Relaxed structures from a DFT study of F on O's site in amorphous In-Ga-Zn oxide (In:Ga:Zn = 3:2:1)

They can include metastable forms and reference structures, such as a clean host or a free molecule. Learned potentials proposed many of the starting structures, and made any amorphous part.

A periodic cell (FGa24In36O101Zn12, charge +1), relaxed in r2SCAN:
174
Lattice="13.0278 0 0 0 13.0278 0 0 0 13.0278" pbc="T T T"
Zn 0.772 8.606 0.006
Ga 2.792 5.591 0.182
O 7.592 5.926 0.182
O 8.515 10.163 0.24
In 3.694 0.839 0.299
O 8.959 0.997 0.327
O 7.057 2.894 0.344
In 6.28 11.001 0.255
O 9.786 7.929 0.635
O 4.486 6.073 0.795
Ga 10.371 9.784 0.83
O 3.987 3.019 0.879
In 12.808 5.104 0.883
O 10.998 11.511 1
O 5.789 12.895 1.116
Ga 2.827 10.666 1.17
In 7.69 8.182 1.29
O 1.149 9.941 1.326
In 10.507 2.336 1.361
O 1.804 4.803 1.452
Zn 7.524 4.45 1.588
O 0.52 12.692 1.708
In 7.448 1.223 1.778
O 3.549 8.674 1.914
O 11.657 3.892 2.01
Ga 2.688 3.268 2.174
O 9.278 5.608 2.158
O 6.542 10.159 2.23
O 3.194 0.793 2.329
O 1.063 2.436 2.334
O 12.412 6.602 2.369
In 12.665 10.946 2.411
O 8.687 2.909 2.491
Ga 4.959 6.023 2.605
In 10.466 7.337 2.623
O 11.148 9.441 2.606
O 3.882 11.124 2.633
Ga 1.433 0.73 2.842
O 5.942 7.607 2.919
Ga 4.971 9.398 2.883
O 6.197 4.727 3.049
O 11.242 1.391 3.075
O 8.479 12.816 3.099
O 8.603 8.318 3.192
In 4.896 12.927 3.167
O 6.196 1.581 3.435
Zn 2.732 7.832 3.493
In 12.556 2.965 3.683
Zn 7.634 11.069 3.704
In 9.251 4.38 3.844
O 3.558 6.104 3.758
Ga 10.157 0.161 3.857
O 3.461 3.181 3.856
O 11.38 11.797 4.115
O 1.025 10.918 4.239
In 12.83 6.366 4.399
Zn 2.922 11.036 4.439
In 5.542 3.247 4.486
O 0.705 4.497 4.533
O 4.077 9.272 4.513
O 0.721 0.926 4.567
In 7.265 7.459 4.552
O 1.204 7.864 4.57
O 11.055 4.13 4.732
O 6.179 12.078 4.708
O 11.08 7.657 4.77
In 10.689 9.777 4.771
Zn 7.606 0.687 4.87
O 3.609 12.851 4.995
In 2.67 4.685 5.105
O 8.753 6.093 5.218
O 8.87 10.668 5.154
F 7.654 3.735 5.305
O 9.492 0.876 5.421
In 12.895 12.158 5.533
In 2.192 1.157 6.038
O 6.795 8.93 6.039
In 1.079 9.256 6.029
O 6.284 1.418 6.151
O 4.515 4.018 6.193
O 12.266 10.254 6.238
Ga 5.161 12.95 6.179
O 6.337 6.307 6.38
In 4.747 9.575 6.426
Ga 11.448 4.319 6.497
O 12.344 5.973 6.614
In 10.283 7.008 6.643
Ga 7.911 5.256 6.718
O 2.51 6.042 6.68
O 2.753 10.324 6.673
Zn 10.505 1.372 6.967
O 12.058 2.692 7.011
O 1.86 2.935 7.11
Zn 4.462 5.93 7.085
In 8.318 10.276 7.12
O 10.09 9.022 7.187
O 1.042 12.757 7.158
O 9.891 4.918 7.308
O 5.152 11.439 7.346
O 3.821 0.799 7.379
Ga 6.721 7.795 7.64
Zn 7.191 2.06 7.716
Ga 1.01 6.33 7.705
O 4.796 7.895 7.824
O 0.525 8.175 7.768
In 3.851 2.993 7.946
O 7.451 4.107 8.047
O 8.393 6.938 7.958
Zn 11.738 9.548 8.043
In 3.08 11.895 8.108
O 9.033 1.82 8.237
O 11.203 12.967 8.154
Ga 0.333 3.079 8.297
O 7.9 11.93 8.376
O 7.101 9.332 8.65
O 0.665 4.873 8.886
O 4.369 4.965 8.897
O 5.669 2.308 8.999
In 0 12.727 9.133
In 9.337 3.791 9.168
In 6.095 11.102 9.344
In 9.447 12.971 9.317
O 2.415 7.127 9.37
O 12.42 10.583 9.434
Ga 3.958 8.228 9.455
O 11.338 3.7 9.585
O 4.033 10.011 9.605
O 1.889 12.128 9.731
O 0.263 1.865 9.75
O 3.132 2.313 9.81
In 6.269 4.305 9.771
Ga 8.613 7.043 9.845
Zn 0.868 8.376 9.775
O 4.592 12.478 10.019
Ga 4.625 1.263 10.14
O 12.218 7.464 10.076
O 6.926 6.406 10.2
Ga 3.391 5.762 10.258
In 12.134 5.445 10.457
O 9.723 5.729 10.516
O 7.898 3.242 10.618
O 9.229 8.525 10.761
O 9.896 1.244 10.943
O 9.739 11.492 10.901
O 4.452 7.207 10.979
In 1.698 2.927 11.141
In 3.023 11.112 11.144
In 11.623 2.471 11.248
Ga 12.705 10.51 11.238
O 1.353 9.616 11.265
O 6.865 10.88 11.281
Ga 8.563 10.142 11.363
Zn 10.988 7.929 11.543
O 5.433 4.721 11.649
O 2.672 4.759 11.562
O 12.68 12.316 11.586
O 5.02 1.616 11.891
O 13.024 3.989 11.866
Ga 6.27 6.44 11.955
Ga 8.55 2.386 12.072
O 11.615 6.181 12.507
O 11.887 9.383 12.501
In 10.475 12.724 12.453
O 1.79 1.525 12.608
O 9.979 3.51 12.608
Ga 5.362 3.257 12.726
In 9.623 5.613 12.84
O 2.112 7.269 12.808
O 6.225 8.15 12.825
O 4.216 10.234 12.822
O 2.505 12.105 12.95
Ga 0.519 0.253 12.974
O 11.883 1.3 12.992
In 4.093 8.121 12.971

A periodic cell (FGa24In36O101Zn12, charge +1), relaxed in HSE06:
174
Lattice="13.0278 0 0 0 13.0278 0 0 0 13.0278" pbc="T T T"
Ga 2.787 5.611 0.158
O 7.608 5.875 0.168
O 8.529 10.169 0.246
In 3.653 0.856 0.297
O 8.962 1.005 0.35
O 7.042 2.867 0.346
In 6.274 11.03 0.26
O 9.785 7.939 0.64
O 3.954 3.021 0.848
O 4.473 6.073 0.801
Ga 10.395 9.783 0.819
In 12.789 5.118 0.879
O 11.019 11.507 0.984
O 5.827 12.898 1.14
Ga 2.857 10.674 1.16
In 7.706 8.239 1.288
O 1.172 9.965 1.317
In 10.494 2.344 1.368
O 1.78 4.819 1.41
Zn 7.521 4.443 1.584
O 0.534 12.705 1.702
In 7.455 1.227 1.799
O 3.565 8.682 1.915
O 11.668 3.883 1.986
Ga 2.672 3.304 2.145
O 9.288 5.61 2.171
O 6.55 10.156 2.216
O 3.203 0.782 2.325
O 1.072 2.446 2.352
O 12.391 6.595 2.379
In 12.682 10.955 2.394
O 8.682 2.922 2.496
Ga 4.954 6.044 2.606
In 10.456 7.341 2.613
O 11.169 9.449 2.598
O 3.903 11.132 2.623
Ga 1.446 0.741 2.843
O 5.935 7.617 2.947
Ga 4.981 9.407 2.884
O 6.181 4.737 3.034
O 11.241 1.415 3.08
O 8.494 12.835 3.123
O 8.599 8.313 3.181
In 4.905 12.936 3.164
O 6.192 1.594 3.451
Zn 2.743 7.854 3.507
In 12.551 2.994 3.663
Zn 7.647 11.087 3.725
O 3.465 3.238 3.807
In 9.243 4.394 3.845
O 3.553 6.121 3.756
Ga 10.175 0.18 3.873
O 11.392 11.805 4.111
O 1.038 10.907 4.22
In 5.519 3.275 4.45
In 12.826 6.393 4.393
Zn 2.934 11.046 4.423
O 0.693 4.519 4.524
In 7.271 7.472 4.547
O 4.086 9.299 4.516
O 0.752 0.901 4.569
O 1.208 7.869 4.588
O 11.034 4.108 4.728
In 10.707 9.784 4.745
O 6.174 12.076 4.691
O 11.062 7.667 4.76
Zn 7.617 0.7 4.887
O 3.619 12.854 4.996
In 2.662 4.699 5.078
O 8.736 6.104 5.224
O 8.885 10.624 5.171
F 7.637 3.753 5.298
O 9.511 0.869 5.439
In 12.921 12.132 5.505
O 6.791 8.918 6.032
In 1.093 9.251 6.046
In 2.183 1.122 6.064
O 6.303 1.373 6.184
O 4.488 3.988 6.174
O 12.275 10.235 6.213
Ga 5.165 12.934 6.175
O 6.324 6.297 6.387
In 4.749 9.572 6.428
Ga 11.43 4.329 6.486
O 12.322 5.983 6.581
In 10.263 7.013 6.624
Ga 7.9 5.264 6.728
O 2.492 6.011 6.679
O 2.756 10.312 6.689
Zn 10.504 1.372 6.998
O 12.04 2.717 7.024
O 1.857 2.895 7.124
Zn 4.449 5.914 7.088
In 8.343 10.247 7.14
O 1.02 12.733 7.149
O 10.098 8.996 7.23
O 9.885 4.936 7.306
O 5.156 11.424 7.342
O 3.814 0.779 7.382
Ga 6.71 7.79 7.625
Zn 7.181 2.054 7.738
Ga 0.975 6.312 7.671
O 4.792 7.9 7.82
O 0.531 8.16 7.769
In 3.843 2.982 7.945
O 8.373 6.938 7.962
Zn 11.766 9.536 8.037
O 7.455 4.107 8.056
In 3.102 11.88 8.113
O 11.203 12.988 8.202
O 9.023 1.81 8.262
Ga 0.332 3.073 8.289
O 7.931 11.889 8.404
O 7.085 9.328 8.633
O 0.617 4.875 8.854
O 4.375 4.952 8.897
O 5.651 2.314 9.009
In 0.009 12.723 9.129
In 9.322 3.784 9.167
In 6.107 11.094 9.348
In 9.451 12.968 9.336
O 2.448 7.133 9.381
O 12.404 10.601 9.432
Ga 3.984 8.226 9.466
O 11.299 3.699 9.612
O 4.05 10.007 9.625
O 0.253 1.873 9.748
O 1.898 12.113 9.714
O 3.124 2.316 9.815
In 6.271 4.3 9.775
Ga 8.603 7.048 9.846
Zn 0.892 8.332 9.793
O 4.605 12.475 9.998
Ga 4.611 1.257 10.139
O 12.24 7.44 10.097
O 6.934 6.383 10.217
Ga 3.414 5.765 10.259
In 12.116 5.432 10.457
O 9.724 5.751 10.522
O 7.896 3.244 10.624
O 9.218 8.532 10.759
O 9.724 11.508 10.927
O 9.88 1.242 10.963
O 4.474 7.201 10.986
In 1.687 2.929 11.138
In 3.027 11.11 11.137
In 11.607 2.469 11.249
Ga 12.703 10.52 11.227
O 1.351 9.632 11.25
O 6.861 10.871 11.295
Ga 8.563 10.146 11.375
O 2.656 4.77 11.545
Zn 10.986 7.925 11.531
O 12.681 12.319 11.59
O 5.429 4.7 11.65
O 13.012 3.983 11.846
O 4.992 1.592 11.896
Ga 6.284 6.409 11.968
Ga 8.546 2.385 12.08
O 11.599 6.165 12.512
O 11.889 9.384 12.483
In 10.455 12.73 12.468
O 1.761 1.518 12.594
O 9.967 3.508 12.619
Ga 5.356 3.232 12.72
In 9.618 5.601 12.825
O 2.143 7.298 12.8
O 6.245 8.105 12.849
O 4.238 10.222 12.818
O 2.556 12.102 12.935
Ga 0.476 0.274 12.978
O 11.856 1.304 12.989
In 4.124 8.118 12.982
Zn 0.802 8.641 13.015

A periodic cell (FGa24In36O101Zn12, charge -1), relaxed in r2SCAN:
174
Lattice="13.0278 0 0 0 13.0278 0 0 0 13.0278" pbc="T T T"
Zn 0.743 8.62 0.02
Ga 2.756 5.638 0.158
O 7.614 5.948 0.168
In 3.707 0.843 0.323
O 7.091 2.884 0.294
O 8.53 10.198 0.277
In 6.296 11.029 0.289
O 8.965 0.985 0.353
O 4.465 6.129 0.706
O 9.782 7.95 0.651
O 3.983 3.021 0.839
In 12.791 5.083 0.905
Ga 10.376 9.784 0.882
O 11.004 11.509 1.062
O 5.8 12.917 1.149
Ga 2.828 10.655 1.204
In 7.678 8.21 1.306
O 1.142 9.936 1.349
In 10.512 2.294 1.382
O 1.803 4.807 1.42
Zn 7.591 4.458 1.552
In 7.454 1.232 1.806
O 0.518 12.694 1.756
O 3.547 8.725 1.889
O 11.683 3.832 2.037
O 9.362 5.546 2.105
Ga 2.711 3.3 2.167
O 6.557 10.173 2.239
O 1.114 2.413 2.33
O 3.231 0.792 2.353
O 12.413 6.588 2.373
O 8.697 2.908 2.465
Ga 4.934 6.076 2.513
In 12.683 10.92 2.463
In 10.461 7.307 2.625
O 11.149 9.402 2.654
O 3.877 11.145 2.651
O 6.165 4.771 2.815
Ga 1.478 0.714 2.877
O 5.911 7.646 2.89
Ga 4.971 9.442 2.897
O 11.205 1.413 3.162
O 8.578 8.202 3.206
In 4.921 12.94 3.217
O 8.476 12.873 3.203
O 6.248 1.561 3.523
Zn 2.696 7.879 3.473
In 12.623 2.936 3.708
O 3.546 6.162 3.679
O 3.567 3.275 3.793
In 9.414 4.324 3.817
Zn 7.592 11.168 3.837
Ga 10.208 0.074 3.9
O 11.428 11.72 4.123
O 1.071 10.95 4.242
In 5.614 3.395 4.428
O 0.84 4.484 4.381
In 12.819 6.309 4.407
In 7.196 7.389 4.539
O 1.119 7.919 4.487
O 4.051 9.24 4.508
Zn 2.961 11.067 4.488
O 0.736 0.94 4.595
O 11.248 4.332 4.711
O 5.95 11.799 4.72
O 10.949 7.524 4.807
Zn 7.849 1.053 4.949
In 10.7 9.688 4.854
O 3.597 12.906 5.034
In 2.724 4.754 5.073
O 8.514 5.824 5.195
O 8.882 10.619 5.171
F 8.629 3.092 5.397
O 9.664 0.598 5.559
In 12.917 12.123 5.556
O 6.834 8.883 6.039
In 1.141 9.204 6.046
In 2.191 1.163 6.109
Ga 7.187 4.701 6.141
O 12.32 10.2 6.245
Ga 5.203 12.895 6.189
O 6.471 1.175 6.283
O 4.336 4.018 6.285
O 6.184 6.336 6.353
In 4.82 9.603 6.38
Ga 11.591 4.406 6.514
O 12.623 5.943 6.537
O 2.51 6.18 6.624
In 9.923 6.916 6.594
O 2.792 10.325 6.662
Zn 10.566 1.411 7.007
O 12.069 2.72 7.013
Zn 4.375 5.976 7.129
O 10.113 8.991 7.132
O 1.796 2.88 7.235
In 8.348 10.25 7.156
O 1.051 12.724 7.183
O 3.85 0.791 7.425
O 5.159 11.419 7.399
O 10.195 5.06 7.466
Ga 6.711 7.751 7.648
Ga 1.04 6.329 7.715
Zn 7.219 2.004 7.819
O 4.792 7.943 7.835
O 0.561 8.2 7.824
O 7.452 4.117 7.894
In 3.805 2.994 8.011
O 8.37 7.036 8.048
Zn 11.802 9.399 8.042
In 3.106 11.878 8.126
O 11.245 13.005 8.226
O 9.084 1.834 8.276
Ga 0.272 3.082 8.38
O 7.947 11.9 8.439
O 7.06 9.346 8.64
O 0.673 4.887 8.937
O 4.391 4.989 8.921
O 5.684 2.328 9.042
In 9.366 3.882 9.032
In 0.017 12.704 9.168
In 9.48 12.976 9.339
O 2.438 7.123 9.386
O 12.393 10.556 9.431
In 6.111 11.101 9.371
Ga 3.963 8.25 9.455
O 11.348 3.685 9.619
O 4.011 10.028 9.646
In 6.332 4.349 9.712
O 1.909 12.14 9.747
O 0.255 1.852 9.822
Zn 0.907 8.362 9.826
O 3.152 2.314 9.886
Ga 8.62 7.088 9.878
O 12.239 7.492 10.123
O 4.612 12.478 10.056
Ga 4.651 1.261 10.167
O 6.94 6.418 10.228
Ga 3.431 5.771 10.283
In 12.126 5.458 10.461
O 9.758 5.788 10.546
O 7.981 3.325 10.564
O 9.235 8.561 10.804
O 9.779 11.493 10.938
O 9.879 1.233 10.987
O 4.467 7.234 10.984
In 1.689 2.933 11.184
Ga 12.681 10.496 11.231
In 3.02 11.134 11.176
In 11.609 2.469 11.281
O 1.351 9.639 11.287
O 6.885 10.911 11.315
Ga 8.579 10.171 11.405
O 5.449 4.707 11.614
O 2.654 4.781 11.557
Zn 10.982 7.932 11.577
O 12.688 12.297 11.616
O 5.061 1.584 11.918
O 13.014 3.989 11.902
Ga 8.567 2.399 12.038
Ga 6.263 6.436 11.973
O 11.632 6.189 12.528
O 11.884 9.393 12.529
In 10.48 12.713 12.498
O 1.797 1.507 12.625
O 9.998 3.498 12.624
Ga 5.382 3.255 12.709
In 9.636 5.607 12.819
O 2.1 7.316 12.787
O 6.234 8.166 12.824
O 4.233 10.278 12.828
In 4.096 8.169 12.945
Ga 0.54 0.225 13.009
O 11.894 1.279 13.02
O 2.486 12.106 12.99

A periodic cell (FGa24In36O101Zn12, charge -1), relaxed in HSE06:
174
Lattice="13.0278 0 0 0 13.0278 0 0 0 13.0278" pbc="T T T"
Ga 2.76 5.638 0.138
O 7.65 5.903 0.191
In 3.671 0.846 0.315
O 7.092 2.846 0.264
O 8.546 10.199 0.283
In 6.255 11.041 0.291
O 9.001 1.022 0.385
O 4.461 6.121 0.705
O 9.762 7.934 0.678
O 3.974 3.007 0.825
Ga 10.399 9.757 0.842
In 12.82 5.114 0.961
O 11.04 11.479 1.022
Ga 2.831 10.638 1.181
O 5.828 12.916 1.153
In 7.683 8.263 1.323
O 1.137 9.935 1.308
In 10.51 2.335 1.384
O 1.821 4.815 1.415
Zn 7.606 4.445 1.543
O 0.528 12.695 1.734
In 7.473 1.231 1.807
O 3.551 8.715 1.887
O 11.72 3.828 2.029
Ga 2.728 3.31 2.164
O 9.397 5.559 2.158
O 6.548 10.154 2.205
O 3.234 0.775 2.341
O 1.137 2.423 2.349
O 12.398 6.586 2.444
In 12.689 10.915 2.432
O 8.695 2.931 2.469
Ga 4.936 6.076 2.508
O 11.151 9.407 2.646
O 3.885 11.138 2.62
In 10.456 7.327 2.663
O 6.141 4.749 2.762
Ga 1.481 0.715 2.862
O 5.904 7.639 2.915
Ga 4.969 9.438 2.888
O 11.222 1.429 3.142
O 8.566 8.216 3.218
In 4.928 12.937 3.19
O 8.5 12.883 3.215
O 6.248 1.554 3.498
Zn 2.708 7.871 3.484
In 12.631 2.953 3.698
O 3.55 6.153 3.679
O 3.586 3.291 3.78
In 9.402 4.333 3.844
Ga 10.241 0.089 3.888
Zn 7.618 11.184 3.869
O 11.442 11.718 4.104
O 1.083 10.936 4.204
In 5.632 3.397 4.381
O 0.832 4.487 4.415
In 12.824 6.322 4.447
In 7.197 7.394 4.539
O 1.138 7.911 4.517
O 4.06 9.258 4.508
Zn 2.973 11.06 4.458
O 0.76 0.915 4.584
O 11.237 4.294 4.723
O 5.946 11.79 4.677
O 10.924 7.539 4.838
In 10.702 9.694 4.851
Zn 7.88 1.051 4.954
O 3.606 12.892 5.017
In 2.731 4.748 5.065
O 8.488 5.83 5.207
O 8.89 10.6 5.211
F 8.638 3.068 5.388
O 9.708 0.591 5.549
In 12.948 12.094 5.512
O 6.825 8.866 6.032
In 2.195 1.118 6.106
Ga 7.128 4.692 6.118
In 1.152 9.199 6.058
O 12.327 10.187 6.219
Ga 5.204 12.861 6.159
O 6.491 1.108 6.274
O 4.305 4.01 6.299
O 6.165 6.331 6.364
In 4.814 9.583 6.387
Ga 11.572 4.411 6.52
O 12.594 5.946 6.546
O 2.485 6.15 6.629
In 9.887 6.92 6.614
O 2.79 10.32 6.666
Zn 10.584 1.366 7.023
O 12.032 2.745 7.078
Zn 4.35 5.957 7.142
O 1.807 2.832 7.214
O 10.111 8.976 7.165
In 8.361 10.223 7.192
O 1.019 12.712 7.162
O 3.85 0.767 7.407
O 5.162 11.399 7.38
O 10.162 5.058 7.455
Ga 6.696 7.737 7.631
Ga 1.019 6.317 7.716
Zn 7.161 1.988 7.803
O 4.779 7.938 7.831
O 0.574 8.196 7.815
O 7.419 4.092 7.869
In 3.804 2.982 8.005
Zn 11.818 9.398 8.034
O 8.35 7.042 8.082
In 3.127 11.867 8.125
O 9.04 1.78 8.249
O 11.231 13.021 8.294
Ga 0.322 3.07 8.352
O 7.968 11.856 8.486
O 7.011 9.344 8.613
In 9.338 3.78 8.925
O 0.649 4.865 8.921
O 4.403 4.976 8.937
O 5.67 2.328 9.061
In 0.017 12.697 9.165
O 2.458 7.114 9.384
O 12.374 10.567 9.429
In 6.107 11.094 9.372
In 9.466 12.985 9.375
Ga 3.979 8.244 9.461
O 11.221 3.783 9.717
In 6.342 4.361 9.712
O 4.005 10.021 9.65
O 1.908 12.126 9.718
O 0.217 1.881 9.808
Zn 0.942 8.355 9.822
O 3.126 2.298 9.863
Ga 8.585 7.161 9.915
O 4.604 12.471 10.018
O 12.306 7.46 10.109
Ga 4.625 1.25 10.159
Ga 3.449 5.773 10.29
O 6.955 6.403 10.271
O 8.023 3.407 10.542
In 12.152 5.464 10.525
O 9.199 8.708 10.705
O 9.849 6.112 10.756
O 9.843 1.287 10.998
O 4.475 7.234 10.982
O 9.755 11.572 10.983
In 1.678 2.927 11.171
Ga 12.659 10.497 11.226
In 2.999 11.121 11.162
In 11.585 2.503 11.283
O 1.334 9.651 11.275
O 6.856 10.946 11.334
Zn 10.929 7.915 11.435
Ga 8.562 10.244 11.423
O 2.663 4.769 11.546
O 5.466 4.685 11.624
O 12.692 12.296 11.609
O 5.017 1.565 11.912
O -0.001 3.97 11.887
Ga 8.584 2.464 12.034
Ga 6.303 6.388 12.021
O 11.842 9.352 12.469
In 10.47 12.749 12.533
O 1.78 1.493 12.599
O 11.732 6.202 12.602
Ga 5.38 3.225 12.704
O 9.993 3.551 12.659
O 2.12 7.319 12.78
O 4.229 10.247 12.811
In 9.701 5.685 12.903
In 4.118 8.149 12.948
O 6.249 8.118 12.851
Ga 0.507 0.24 12.997
O 11.879 1.294 13.004
Zn 0.727 8.605 13.01
O 2.525 12.095 12.97
